Relaxed point defects in InRhO3 (P21/c)

Each is one defect in a periodic cell, named by the atoms that it adds and removes. Nearby atoms may have rearranged, and its site needn't be the most stable one. Unless it was free, the lattice is the bulk crystal's, which may come from another functional.

One interstitial In atom (In17O48Rh16, charge +2, atomic moments summing to 1 μB), loosely relaxed in r2SCAN:
81
Lattice="7.4231 0 -7.6159 7.6109 -7.5986 -0.0012 -7.6109 -7.5986 0.0012" pbc="T T T"
Rh 7.372 -15.185 -7.57
Rh 7.519 -11.379 -7.571
Rh 3.648 -3.857 -7.594
Rh 7.458 -3.799 -7.612
Rh 3.6 -7.587 -7.528
In 4.369 -12.055 -7.436
O 6.757 -5.701 -7.401
O 9.524 -4.292 -7.393
O 6.535 -13.196 -7.34
O 9.363 -12.207 -7.334
O 9.344 -7.286 -6.93
O 11.095 -9.535 -6.816
O 1.654 -7.399 -6.792
O 3.475 -9.343 -6.553
In 9.203 -9.466 -5.886
In 5.433 -2.055 -5.895
In 5.49 -9.619 -5.79
In 1.453 -9.448 -5.784
O 6.704 -7.882 -5.76
O 7.322 -10.668 -5.679
O -0.875 -7.963 -5.665
O 11.545 -6.874 -5.746
O 3.89 -6.845 -5.713
O 4.503 -4.114 -5.713
O 7.272 -3.098 -5.681
In 5.738 -5.799 -5.561
In 9.609 -5.629 -5.558
O 4.661 -11.767 -5.466
In 1.991 -5.681 -5.54
In 5.829 -13.55 -5.289
O 1.859 -3.612 -4.651
O 7.701 -5.679 -4.615
O 1.864 -11.21 -4.535
O 0.157 -5.745 -4.469
O 9.414 -8.293 -4.155
O 4.451 -9.531 -3.972
O 1.845 -8.363 -4.024
O 4.474 -1.921 -3.994
Rh 7.475 -7.57 -3.915
Rh 3.703 -3.83 -3.862
Rh -0.075 -11.423 -3.785
Rh 3.719 -7.63 -3.809
Rh -0.067 -3.828 -3.804
Rh 3.716 -0.056 -3.797
Rh 3.737 -11.453 -3.715
Rh -0.038 -7.659 -3.731
O 2.973 -13.371 -3.574
O 5.591 -6.886 -3.641
O 2.965 -5.749 -3.611
O -1.985 -6.996 -3.41
O 7.172 -9.485 -3.201
O 5.613 -11.685 -2.992
O -0.221 -9.552 -2.998
O 5.578 -4.058 -2.999
In 1.397 -1.666 -2.268
O 2.684 -3.533 -2.244
In 1.747 -9.447 -2.096
In -2.096 -9.552 -2.043
In 5.402 -9.633 -2.024
O 0.214 -12.114 -1.885
O 2.981 -11.153 -1.86
O 3.572 -8.401 -1.896
O 0.773 -7.339 -1.874
O 8.202 -7.219 -1.915
In 6.104 -5.901 -1.894
O 0.172 -4.547 -1.899
O -4.188 -8.381 -1.82
In 2.027 -13.212 -1.684
In -1.696 -5.778 -1.695
In 1.998 -5.607 -1.715
O 4.02 -5.95 -1.039
O 5.753 -7.892 -0.771
O -3.611 -5.753 -0.756
O -1.894 -7.834 -0.712
Rh 3.128 -2.593 -0.651
O -1.862 -3.129 -0.253
O -1.673 -10.54 -0.179
O 0.851 -9.523 -0.194
O 0.661 -1.862 -0.229
Rh 3.848 -7.685 -0.041
Rh 0.036 -7.618 -0.002

O in place of one Rh atom (In16O49Rh15, charge +1), loosely relaxed in r2SCAN:
80
Lattice="7.4231 0 -7.6159 7.6109 -7.5986 -0.0012 -7.6109 -7.5986 0.0012" pbc="T T T"
Rh 7.39 -11.322 -7.605
Rh 11.23 -7.586 -7.605
O 7.416 -0.002 -7.608
O 6.567 -13.017 -7.368
O 6.632 -5.713 -7.398
O 9.336 -4.608 -7.356
O 9.289 -12.064 -7.326
O 1.714 -7.343 -6.979
O 11.08 -9.487 -6.855
O 9.281 -7.366 -6.858
O 3.38 -9.496 -6.837
In 5.449 -2.015 -5.962
In 5.362 -9.609 -5.902
In 9.175 -9.476 -5.87
In 1.399 -9.349 -5.921
O 6.681 -7.894 -5.763
O 4.427 -11.718 -5.694
O 7.235 -10.62 -5.682
O 3.864 -6.887 -5.729
O 11.503 -6.874 -5.72
O 4.433 -4.106 -5.71
O 7.238 -3.137 -5.721
In 1.967 -5.665 -5.584
In 5.752 -13.474 -5.53
O -0.839 -7.989 -5.539
In 5.701 -5.809 -5.484
In 9.621 -5.639 -5.532
O 1.828 -11.131 -4.577
O 0.087 -5.696 -4.565
O 7.691 -5.699 -4.592
O 1.835 -3.589 -4.572
O 1.813 -8.3 -4.096
O 9.436 -8.341 -4.103
O 4.456 -9.483 -4
O 4.469 -1.888 -4.047
Rh 7.509 -7.615 -3.854
Rh 3.702 -11.397 -3.806
Rh -0.085 -7.588 -3.766
Rh 3.712 -7.601 -3.81
Rh -0.093 -3.803 -3.809
Rh 3.721 -3.806 -3.811
Rh 7.518 -3.803 -3.81
Rh 3.712 -0.003 -3.81
O 2.954 -13.315 -3.572
O 2.967 -5.719 -3.619
O -2.012 -6.86 -3.516
O 5.611 -6.903 -3.523
O 7.337 -9.509 -3.055
O 5.588 -11.614 -3.048
O -0.268 -9.505 -3.028
O 5.596 -4.072 -3.042
In -2.198 -9.563 -2.087
In 1.723 -9.394 -2.136
O 8.259 -7.216 -2.078
In 1.67 -1.723 -2.086
In 5.458 -9.539 -2.037
O 0.185 -12.066 -1.898
O 2.988 -11.099 -1.908
O -4.08 -8.326 -1.899
O 3.561 -8.317 -1.89
O 0.742 -7.31 -1.859
O 0.188 -4.583 -1.937
O 2.996 -3.484 -1.925
In 1.972 -13.193 -1.657
In 6.026 -5.856 -1.698
In -1.753 -5.726 -1.748
In 2.062 -5.594 -1.717
O -1.858 -7.837 -0.763
O -3.658 -5.717 -0.764
O 4.044 -5.708 -0.784
O 5.709 -7.863 -0.634
O -1.911 -10.593 -0.264
O -1.867 -3.142 -0.295
O 0.851 -2.187 -0.25
O 0.79 -9.493 -0.223
Rh -3.807 -7.618 -0.013
Rh -0.001 -7.602 -0.003
Rh 0.032 -3.885 -0.012
Rh -3.806 -3.803 -0.001
Rh 3.807 -3.803 -0.003

O in place of one Rh atom (In16O49Rh15, charge -1, atomic moments summing to 1.9 μB), loosely relaxed in r2SCAN:
80
Lattice="7.4231 0 -7.6159 7.6109 -7.5986 -0.0012 -7.6109 -7.5986 0.0012" pbc="T T T"
Rh 7.402 -11.396 -7.59
Rh 11.224 -7.591 -7.608
Rh 3.621 -3.816 -7.602
Rh 7.438 -7.591 -7.5
O 6.641 -13.278 -7.378
O 6.673 -5.686 -7.395
O 9.311 -12.139 -7.27
O 9.284 -4.54 -7.346
O 1.661 -7.331 -7.021
O 11.042 -9.499 -6.855
O 3.332 -9.493 -6.817
O 9.312 -7.391 -6.778
In 5.354 -9.621 -5.977
O -0.976 -7.958 -5.972
In 9.166 -9.496 -5.858
In 1.333 -9.373 -5.868
In 5.387 -2.025 -5.886
O 4.441 -11.753 -5.701
O 7.223 -10.6 -5.682
O 3.862 -6.866 -5.719
O 11.485 -6.888 -5.7
O 4.439 -4.09 -5.687
O 7.208 -3.128 -5.687
O 6.615 -7.897 -5.648
In 9.649 -5.616 -5.561
In 1.838 -5.767 -5.468
In 5.705 -5.794 -5.513
In 5.768 -13.594 -5.4
O 1.818 -11.152 -4.583
O 7.736 -5.736 -4.621
O 1.04 -7.616 -4.451
O -0.053 -5.466 -4.519
O 1.816 -3.584 -4.539
O 9.362 -8.37 -4.089
O 4.543 -9.489 -4.023
O 2.173 -8.485 -4.042
O 4.394 -1.881 -4.02
Rh 3.705 -11.389 -3.807
Rh 7.473 -11.304 -3.796
Rh 3.844 -7.589 -3.784
Rh 7.504 -7.578 -3.801
Rh 11.246 -7.605 -3.783
Rh 7.53 -3.864 -3.796
Rh 3.694 -3.802 -3.789
O 2.93 -13.301 -3.569
O 3 -5.731 -3.575
O -2.113 -7.067 -3.481
O 5.661 -6.753 -3.499
O -0.175 -9.647 -3.091
O 5.573 -11.659 -3.043
O 7.269 -9.428 -2.994
O 5.584 -3.98 -3.045
In -2.034 -9.394 -2.166
In 1.612 -9.275 -2.069
In 1.7 -1.789 -2.119
In 5.373 -9.587 -2.029
O 8.395 -7.268 -1.956
O 0.181 -12.157 -1.893
O 2.962 -11.043 -1.895
O -4.067 -8.35 -1.873
O 3.526 -8.312 -1.873
In -1.572 -5.897 -1.851
O 0.164 -4.476 -1.925
O 2.936 -3.519 -1.907
O 0.665 -7.244 -1.712
In 1.977 -5.604 -1.716
In 5.844 -5.639 -1.708
In 2.047 -13.163 -1.637
O 5.705 -7.786 -0.847
O -3.554 -5.712 -0.79
O 3.949 -5.7 -0.756
O -1.865 -7.862 -0.655
O -1.926 -10.65 -0.329
O -1.906 -3.073 -0.264
O 0.684 -1.922 -0.269
O 0.732 -9.509 -0.164
Rh 7.553 -7.588 -0.118
Rh -3.81 -7.603 0
Rh -0.027 -3.813 -0.005
Rh 3.767 -3.791 -0.002

O in place of one Rh atom (In16O49Rh15, charge -3), loosely relaxed in r2SCAN:
80
Lattice="7.4231 0 -7.6159 7.6109 -7.5986 -0.0012 -7.6109 -7.5986 0.0012" pbc="T T T"
Rh 7.438 -3.776 -7.605
Rh 7.459 -7.601 -7.489
O 6.672 -13.273 -7.441
O 6.714 -5.666 -7.359
O 9.327 -4.52 -7.351
O 9.34 -12.147 -7.294
O 11.075 -9.489 -6.859
O 1.666 -7.338 -6.948
O 3.368 -9.479 -6.828
O 9.334 -7.4 -6.778
In 5.369 -9.633 -5.972
In 9.171 -9.539 -5.912
O -0.875 -7.941 -5.944
In 5.438 -1.975 -5.871
In 1.372 -9.304 -5.763
O 4.462 -11.749 -5.722
O 7.234 -10.636 -5.725
O 6.606 -7.933 -5.656
O 11.515 -6.879 -5.739
O 3.876 -6.835 -5.744
O 4.477 -4.077 -5.708
O 7.246 -3.106 -5.679
In 9.653 -5.617 -5.585
In 5.82 -13.539 -5.518
In 5.727 -5.799 -5.494
In 1.836 -5.81 -5.444
O 7.749 -5.786 -4.686
O 1.849 -11.157 -4.589
O 1.83 -3.625 -4.592
O -0.013 -5.564 -4.519
O 9.366 -8.457 -4.118
O 1.911 -8.135 -4.144
O 4.363 -1.892 -4.051
O 4.49 -9.498 -4.044
Rh 3.718 -11.403 -3.81
Rh 7.497 -11.321 -3.817
Rh 3.787 -7.59 -3.836
Rh 7.524 -7.621 -3.824
Rh 11.181 -7.6 -3.828
Rh 7.561 -3.921 -3.82
Rh 3.705 -3.805 -3.829
O 2.891 -13.298 -3.591
O 3.013 -5.724 -3.586
O 5.67 -6.812 -3.53
O -2.326 -6.738 -3.524
O -1.271 -7.79 -3.393
O 5.592 -4.009 -3.065
O 5.601 -11.64 -3.019
O -0.125 -9.754 -3.042
O 7.296 -9.456 -2.961
In -2.029 -9.436 -2.171
In 1.624 -9.151 -2.214
In 5.378 -9.581 -2.056
In 1.7 -1.799 -2.111
O 8.445 -7.29 -1.995
O 0.2 -12.203 -1.924
O 2.982 -11.035 -1.918
O -4.067 -8.335 -1.895
O 3.535 -8.306 -1.915
O 0.214 -4.456 -1.928
O 2.967 -3.507 -1.928
In -1.474 -5.866 -1.777
In 5.88 -5.7 -1.763
O 0.737 -7.184 -1.676
In 2.028 -5.573 -1.714
In 2.072 -13.169 -1.641
O 5.716 -7.8 -0.856
O -3.524 -5.695 -0.8
O 3.996 -5.688 -0.77
O -1.855 -7.819 -0.675
O -1.892 -10.634 -0.341
O -1.87 -3.039 -0.254
O 0.782 -9.504 -0.231
O 0.754 -1.906 -0.218
Rh 7.595 -7.59 -0.142
Rh -3.807 -11.373 -0.012
Rh 0.015 -11.391 -0.028
Rh -3.798 -7.582 -0.007
Rh 3.81 -7.594 -0.012
Rh -3.773 -3.803 -0.004

O in place of one Rh atom (In16O49Rh15, charge -5), loosely relaxed in r2SCAN:
80
Lattice="7.4231 0 -7.6159 7.6109 -7.5986 -0.0012 -7.6109 -7.5986 0.0012" pbc="T T T"
Rh 3.598 -11.384 -7.596
Rh 7.407 -11.385 -7.562
Rh 11.209 -7.571 -7.596
O 2.017 -7.037 -7.596
Rh 3.64 -3.823 -7.603
Rh 7.433 -3.808 -7.57
Rh 7.513 -7.628 -7.512
Rh 14.77 -7.628 -7.491
O 6.737 -5.717 -7.387
O 6.547 -13.249 -7.3
O 9.316 -4.542 -7.303
O 9.313 -12.051 -7.189
O 3.356 -9.471 -6.851
O 11.029 -9.504 -6.837
O 9.331 -7.415 -6.719
O 5.908 -0.317 -6.083
In 5.354 -9.607 -5.959
In 9.171 -9.512 -5.825
O 0.603 -7.582 -5.794
In 5.355 -2.199 -5.807
O 4.465 -11.706 -5.669
O 7.229 -10.595 -5.664
In 1.49 -9.416 -5.71
O 6.632 -7.931 -5.678
O 3.862 -6.891 -5.707
O 11.394 -6.77 -5.664
O 4.421 -4.16 -5.666
O 7.225 -3.146 -5.634
In 1.79 -5.913 -5.539
In 5.717 -5.86 -5.54
In 9.617 -5.632 -5.505
In 5.766 -13.545 -5.303
O 7.714 -5.751 -4.631
O 1.831 -11.219 -4.532
O 1.82 -3.606 -4.532
O -0.014 -5.502 -4.415
O 4.536 -9.498 -4.004
O 2.079 -8.417 -3.978
O 9.367 -8.399 -4.03
O 4.354 -1.913 -3.986
Rh 3.72 -11.414 -3.755
Rh 7.513 -11.281 -3.762
Rh 3.815 -7.616 -3.756
Rh 7.496 -7.6 -3.789
Rh 11.239 -7.596 -3.767
Rh 7.525 -3.895 -3.76
Rh 3.658 -3.833 -3.758
O 2.944 -5.761 -3.588
O 2.93 -13.307 -3.478
O -2.11 -7.044 -3.465
O 5.655 -6.743 -3.549
O -0.211 -9.641 -3.103
O 5.603 -11.64 -3.002
O 5.573 -4.007 -2.999
O 7.313 -9.426 -2.901
In -2.043 -9.448 -2.167
In 1.607 -9.256 -2.148
In 5.393 -9.583 -2.02
O 8.284 -7.237 -1.963
O 2.969 -11.079 -1.869
O -3.975 -8.34 -1.872
In -1.435 -5.914 -1.876
O 0.215 -4.449 -1.887
O 2.912 -3.456 -1.874
In 1.675 -1.617 -1.927
O 0.201 -12.158 -1.848
O 3.515 -8.341 -1.844
O 0.728 -7.214 -1.73
In 5.919 -5.708 -1.717
In 2.012 -5.58 -1.702
In 2.055 -13.224 -1.528
O 5.677 -7.741 -0.996
O -1.666 -7.907 -0.758
O -3.364 -5.678 -0.809
O 3.971 -5.677 -0.77
O -1.924 -10.641 -0.308
O 0.798 -9.536 -0.198
O -1.878 -3.083 -0.246
Rh -3.588 -7.557 -0.054
O 0.654 -1.895 -0.095

O in place of one Rh atom (In16O49Rh15, charge -2, atomic moments summing to 1 μB), loosely relaxed in r2SCAN:
80
Lattice="7.4231 0 -7.6159 7.6109 -7.5986 -0.0012 -7.6109 -7.5986 0.0012" pbc="T T T"
Rh 7.403 -11.397 -7.59
Rh 11.223 -7.593 -7.606
Rh 3.62 -3.817 -7.602
Rh 7.436 -7.592 -7.497
O 6.636 -13.278 -7.381
O 6.665 -5.684 -7.402
O 9.311 -12.144 -7.273
O 9.285 -4.544 -7.35
O 1.664 -7.332 -7.016
O 11.037 -9.501 -6.851
O 3.331 -9.493 -6.816
O 9.31 -7.392 -6.773
In 5.356 -9.618 -5.978
O -0.983 -7.961 -5.973
In 9.158 -9.497 -5.854
In 1.326 -9.365 -5.865
In 5.385 -2.023 -5.885
O 4.445 -11.753 -5.699
O 7.218 -10.603 -5.682
O 3.866 -6.861 -5.719
O 11.481 -6.884 -5.698
O 4.44 -4.092 -5.688
O 7.204 -3.124 -5.687
O 6.603 -7.899 -5.64
In 9.641 -5.616 -5.558
In 1.841 -5.771 -5.463
In 5.715 -5.792 -5.512
In 5.77 -13.6 -5.397
O 1.821 -11.153 -4.595
O 7.727 -5.736 -4.645
O 1.818 -3.592 -4.55
O -0.049 -5.472 -4.539
O 1.048 -7.619 -4.447
O 9.355 -8.373 -4.09
O 4.546 -9.49 -4.025
O 2.18 -8.496 -4.044
O 4.39 -1.884 -4.023
Rh 3.704 -11.388 -3.806
Rh 7.469 -11.309 -3.798
Rh 3.846 -7.591 -3.78
Rh 7.5 -7.575 -3.799
Rh 11.238 -7.605 -3.784
Rh 7.532 -3.858 -3.798
Rh 3.696 -3.804 -3.789
O 2.928 -13.296 -3.568
O 3.003 -5.731 -3.57
O -2.109 -7.071 -3.475
O 5.66 -6.743 -3.5
O -0.175 -9.637 -3.079
O 5.57 -11.653 -3.028
O 7.278 -9.428 -2.969
O 5.583 -3.972 -3.035
In -2.033 -9.387 -2.174
In 1.606 -9.271 -2.069
In 1.692 -1.797 -2.125
In 5.38 -9.586 -2.032
O 8.402 -7.266 -1.96
O 0.185 -12.155 -1.894
O 2.959 -11.042 -1.895
O -4.071 -8.353 -1.874
O 3.527 -8.318 -1.871
In -1.564 -5.899 -1.854
O 0.173 -4.477 -1.928
O 2.937 -3.52 -1.906
O 0.675 -7.244 -1.716
In 1.977 -5.608 -1.715
In 5.849 -5.637 -1.712
In 2.047 -13.164 -1.639
O 5.703 -7.784 -0.851
O -3.553 -5.712 -0.793
O 3.952 -5.7 -0.756
O -1.863 -7.863 -0.659
O -1.925 -10.647 -0.327
O -1.909 -3.067 -0.259
O 0.69 -1.92 -0.264
O 0.739 -9.512 -0.161
Rh 7.555 -7.585 -0.123
Rh -3.809 -7.603 -0.002
Rh -0.029 -3.811 -0.007
Rh 3.768 -3.792 0

O in place of one In atom (In15O49Rh16, charge +1, atomic moments summing to 1.9 μB), loosely relaxed in r2SCAN:
80
Lattice="7.4231 0 -7.6159 7.6109 -7.5986 -0.0012 -7.6109 -7.5986 0.0012" pbc="T T T"
Rh 7.421 -15.124 -7.576
Rh 7.412 -11.426 -7.587
Rh 3.595 -7.595 -7.594
Rh 7.432 -7.582 -7.597
Rh 11.267 -7.569 -7.592
O 6.79 -13.287 -7.482
O 6.671 -5.673 -7.395
O 9.291 -4.545 -7.354
O 9.323 -12.109 -7.336
O 9.315 -7.368 -6.853
O 1.69 -7.337 -6.851
O 3.403 -9.508 -6.811
O 11.059 -9.471 -6.835
In 5.421 -9.496 -5.996
In 9.133 -9.457 -5.865
In 1.449 -9.432 -5.855
In 5.43 -2.016 -5.925
O 5.057 -13.02 -5.75
O 4.289 -11.893 -5.728
O 7.187 -10.678 -5.697
O -0.67 -8.099 -5.721
O 6.731 -7.862 -5.695
O 3.896 -6.873 -5.716
O 11.458 -6.876 -5.713
O 4.42 -4.098 -5.709
O 7.22 -3.149 -5.716
In 2.005 -5.635 -5.555
In 5.719 -5.786 -5.493
In 9.524 -5.653 -5.546
O 1.834 -11.17 -4.581
O 1.814 -3.572 -4.575
O 0.136 -5.704 -4.484
O 7.673 -5.682 -4.532
O 4.488 -9.48 -4.065
O 1.834 -8.285 -4.094
O 9.445 -8.282 -4.103
O 4.463 -1.873 -4.048
Rh 3.77 -15.167 -3.842
Rh 7.473 -11.46 -3.834
Rh -0.092 -11.383 -3.803
Rh 3.723 -11.413 -3.813
Rh 3.724 -7.589 -3.806
Rh 7.521 -7.587 -3.791
Rh -0.094 -7.544 -3.84
Rh 3.708 -3.776 -3.808
O 2.978 -13.308 -3.6
O 2.981 -5.704 -3.588
O 5.612 -6.858 -3.514
O -1.963 -7.177 -3.256
O -0.251 -9.471 -3.086
O 7.352 -9.535 -3.077
O 5.574 -11.627 -3.03
O 5.587 -3.979 -3.035
In -2.148 -9.46 -2.076
In 5.448 -9.518 -2.076
In 1.7 -9.355 -2.109
In 1.701 -1.756 -2.117
O 0.202 -12.091 -1.922
O 3.006 -11.06 -1.937
O -4.079 -8.298 -1.911
O 3.547 -8.311 -1.863
O 0.706 -7.285 -1.892
O 8.327 -7.276 -1.876
O 0.163 -4.538 -1.937
O 2.975 -3.47 -1.909
In 2.024 -13.163 -1.7
In -1.728 -5.75 -1.741
In 5.878 -5.699 -1.748
In 2.003 -5.582 -1.711
O -3.625 -5.7 -0.758
O 3.971 -5.699 -0.789
O 5.747 -7.796 -0.741
O -1.892 -7.883 -0.621
O -1.916 -10.687 -0.271
O -1.896 -3.051 -0.29
O 0.725 -9.518 -0.21
O 0.727 -1.889 -0.23
Rh 3.812 -11.374 -0.007
Rh -0.013 -3.801 -0.024
Rh 3.77 -3.804 -0.025

O in place of one In atom (In15O49Rh16, charge -1, atomic moments summing to 1.9 μB), loosely relaxed in r2SCAN:
80
Lattice="7.4231 0 -7.6159 7.6109 -7.5986 -0.0012 -7.6109 -7.5986 0.0012" pbc="T T T"
Rh 7.423 -15.142 -7.599
Rh 7.416 -11.422 -7.598
Rh 11.232 -11.385 -7.613
Rh 3.595 -7.598 -7.587
Rh 7.424 -7.587 -7.593
Rh 11.24 -7.588 -7.585
O 6.778 -13.294 -7.476
O 6.649 -5.682 -7.406
O 9.322 -12.121 -7.329
O 9.287 -4.551 -7.347
O 9.301 -7.379 -6.856
O 1.69 -7.342 -6.87
O 3.387 -9.497 -6.811
O 11.046 -9.487 -6.833
In 5.417 -9.525 -5.998
In 9.126 -9.459 -5.866
In 1.419 -9.427 -5.853
In 5.427 -1.986 -5.925
O 5.243 -12.776 -5.709
O 4.338 -11.731 -5.714
O 7.21 -10.656 -5.701
O -0.62 -8.149 -5.717
O 6.706 -7.866 -5.695
O 11.464 -6.885 -5.719
O 3.89 -6.843 -5.719
O 4.434 -4.088 -5.704
O 7.198 -3.175 -5.717
In 5.728 -5.776 -5.488
In 1.958 -5.659 -5.536
In 9.609 -5.672 -5.55
O 1.829 -11.17 -4.589
O 7.71 -5.696 -4.572
O 1.817 -3.578 -4.578
O 0.101 -5.7 -4.537
O 4.492 -9.469 -4.066
O 1.85 -8.282 -4.105
O 9.424 -8.301 -4.107
O 4.443 -1.885 -4.05
Rh 3.739 -15.186 -3.837
Rh 3.711 -11.388 -3.796
Rh 7.478 -11.443 -3.83
Rh -0.089 -7.553 -3.833
Rh 3.732 -7.585 -3.816
Rh 7.517 -7.581 -3.798
Rh 3.704 -3.787 -3.81
Rh 7.519 -3.808 -3.811
O 2.986 -13.304 -3.578
O 2.975 -5.709 -3.584
O 5.618 -6.834 -3.511
O -1.971 -7.226 -3.241
O -0.242 -9.499 -3.075
O 7.34 -9.51 -3.055
O 5.569 -11.611 -3.016
O 5.583 -3.99 -3.031
In 5.442 -9.519 -2.071
In -2.145 -9.44 -2.094
In 1.699 -9.35 -2.119
In 1.694 -1.765 -2.125
O 0.203 -12.108 -1.927
O 2.984 -11.071 -1.91
O -4.088 -8.321 -1.878
O 3.548 -8.32 -1.894
O 0.711 -7.291 -1.882
O 8.334 -7.279 -1.897
O 0.159 -4.551 -1.939
O 2.953 -3.493 -1.921
In -1.73 -5.766 -1.773
In 2.025 -13.175 -1.691
In 5.873 -5.701 -1.72
In 1.999 -5.593 -1.707
O -3.618 -5.704 -0.76
O 3.959 -5.703 -0.775
O 5.736 -7.809 -0.738
O -1.895 -7.89 -0.613
O -1.917 -10.678 -0.294
O -1.901 -3.051 -0.282
O 0.732 -9.514 -0.217
O 0.73 -1.913 -0.237
Rh -0.02 -3.816 -0.024
Rh 3.764 -3.79 -0.029

O in place of one In atom (In15O49Rh16, charge -3), loosely relaxed in r2SCAN:
80
Lattice="7.4231 0 -7.6159 7.6109 -7.5986 -0.0012 -7.6109 -7.5986 0.0012" pbc="T T T"
Rh 7.384 -15.169 -7.597
Rh 7.413 -11.396 -7.61
Rh 7.39 -7.605 -7.613
Rh 11.273 -7.552 -7.588
O 6.636 -5.694 -7.414
O 6.651 -13.247 -7.315
O 9.292 -12.146 -7.334
O 9.322 -4.533 -7.33
O 11.054 -9.481 -6.863
O 1.703 -7.374 -6.852
O 3.416 -9.474 -6.844
O 9.279 -7.351 -6.834
In 1.516 -9.453 -5.863
In 9.145 -9.432 -5.885
In 5.394 -1.95 -5.932
In 5.384 -9.63 -5.843
O 4.352 -11.704 -5.739
O 7.258 -10.661 -5.717
O -0.922 -7.89 -5.707
O 6.694 -7.919 -5.72
O 3.934 -6.895 -5.745
O 11.54 -6.881 -5.67
O 4.493 -4.084 -5.7
O 7.208 -3.064 -5.679
In 2.019 -5.675 -5.558
In 5.746 -5.813 -5.488
In 9.637 -5.639 -5.533
In 5.723 -13.356 -5.372
O 0.144 -5.742 -4.564
O 7.712 -5.681 -4.583
O 1.885 -3.558 -4.608
O 1.811 -11.144 -4.526
O 1.836 -8.333 -4.087
O 9.446 -8.325 -4.106
O 4.446 -9.483 -4.011
O 4.476 -1.893 -4.018
Rh -0.11 -11.401 -3.785
Rh 3.727 -11.353 -3.781
Rh 7.554 -11.392 -3.844
Rh -0.092 -7.646 -3.804
Rh 3.749 -7.608 -3.785
Rh 7.519 -7.637 -3.82
Rh 3.727 -3.798 -3.805
Rh 3.707 -0.03 -3.782
O 2.968 -13.324 -3.574
O 2.991 -5.704 -3.613
O 5.637 -12.008 -3.518
O -1.992 -7.017 -3.465
O 5.624 -6.858 -3.548
O 7.393 -9.514 -3.137
O -0.257 -9.53 -2.991
O 5.579 -4.033 -2.991
In 1.763 -9.352 -2.102
In 1.622 -1.82 -2.117
In -2.183 -9.539 -2.046
O 0.157 -12.158 -1.902
O 2.941 -11.105 -1.905
O -4.118 -8.378 -1.877
O 3.206 -7.862 -1.852
O 0.597 -7.256 -1.907
O 8.324 -7.292 -1.893
O 0.197 -4.531 -1.936
O 2.95 -3.519 -1.925
In -1.694 -5.72 -1.808
In 2.008 -13.188 -1.691
In 5.904 -5.807 -1.721
In 2.043 -5.681 -1.694
O 5.64 -10.192 -1.586
O -1.894 -7.822 -0.772
O -3.605 -5.708 -0.797
O 5.712 -7.751 -0.709
O 4.009 -5.652 -0.724
O -1.905 -3.095 -0.296
O -1.898 -10.625 -0.244
O 0.758 -9.513 -0.231
O 0.721 -1.908 -0.187
Rh -3.821 -11.369 -0.009
Rh -3.804 -7.604 -0.01
Rh -3.795 -3.803 -0.001
Rh -0.018 -3.812 0

O in place of one In atom (In15O49Rh16, charge -2, atomic moments summing to 0.9 μB), loosely relaxed in r2SCAN:
80
Lattice="7.4231 0 -7.6159 7.6109 -7.5986 -0.0012 -7.6109 -7.5986 0.0012" pbc="T T T"
Rh 3.598 -7.598 -7.584
Rh 7.426 -7.583 -7.587
Rh 11.241 -7.588 -7.584
Rh 3.626 -3.788 -7.606
O 6.755 -13.298 -7.48
O 6.633 -5.684 -7.407
O 9.328 -12.119 -7.324
O 9.286 -4.558 -7.347
O 9.302 -7.373 -6.85
O 1.696 -7.346 -6.881
O 3.384 -9.494 -6.806
O 11.049 -9.488 -6.83
In 5.421 -9.531 -6.005
In 9.124 -9.466 -5.871
In 1.406 -9.42 -5.857
In 5.438 -1.968 -5.932
O 5.215 -12.763 -5.71
O 4.317 -11.717 -5.707
O 7.207 -10.661 -5.708
O -0.608 -8.148 -5.711
O 6.693 -7.862 -5.694
O 11.467 -6.885 -5.714
O 3.883 -6.832 -5.72
O 4.444 -4.079 -5.702
O 7.192 -3.18 -5.721
In 5.726 -5.772 -5.487
In 1.923 -5.667 -5.53
In 9.616 -5.672 -5.547
O 1.825 -11.167 -4.594
O 7.712 -5.694 -4.585
O 1.818 -3.571 -4.573
O 0.097 -5.699 -4.543
O 4.493 -9.464 -4.07
O 1.855 -8.288 -4.101
O 9.418 -8.304 -4.115
O 4.445 -1.885 -4.053
Rh 3.733 -15.189 -3.833
Rh 3.703 -11.377 -3.791
Rh 7.476 -11.431 -3.829
Rh -0.087 -7.57 -3.827
Rh 3.735 -7.58 -3.817
Rh 7.515 -7.576 -3.803
Rh 3.709 -3.788 -3.812
Rh 7.518 -3.81 -3.815
O 2.982 -13.3 -3.571
O 2.979 -5.705 -3.585
O 5.619 -6.821 -3.505
O -1.975 -7.238 -3.23
O -0.236 -9.512 -3.064
O 7.331 -9.494 -3.051
O 5.565 -11.606 -3.014
O 5.585 -3.993 -3.026
In 5.439 -9.521 -2.068
In -2.141 -9.438 -2.096
In 1.697 -9.349 -2.11
In 1.687 -1.769 -2.133
O 0.221 -12.097 -1.938
O 2.987 -11.067 -1.898
O -4.091 -8.328 -1.874
O 3.547 -8.318 -1.896
O 0.718 -7.289 -1.874
O 8.345 -7.278 -1.918
O 0.161 -4.551 -1.938
O 2.952 -3.494 -1.924
In -1.722 -5.768 -1.784
In 2.021 -13.18 -1.678
In 5.897 -5.703 -1.696
In 1.999 -5.594 -1.713
O -3.612 -5.704 -0.763
O 3.956 -5.703 -0.778
O 5.737 -7.83 -0.735
O -1.89 -7.899 -0.607
O -1.919 -10.678 -0.299
O -1.897 -3.053 -0.28
O 0.74 -9.498 -0.211
O 0.745 -1.941 -0.243
Rh 0.018 -15.166 -0.01
Rh -0.001 -11.424 -0.001
Rh -0.018 -3.825 -0.023
Rh 3.759 -3.788 -0.028
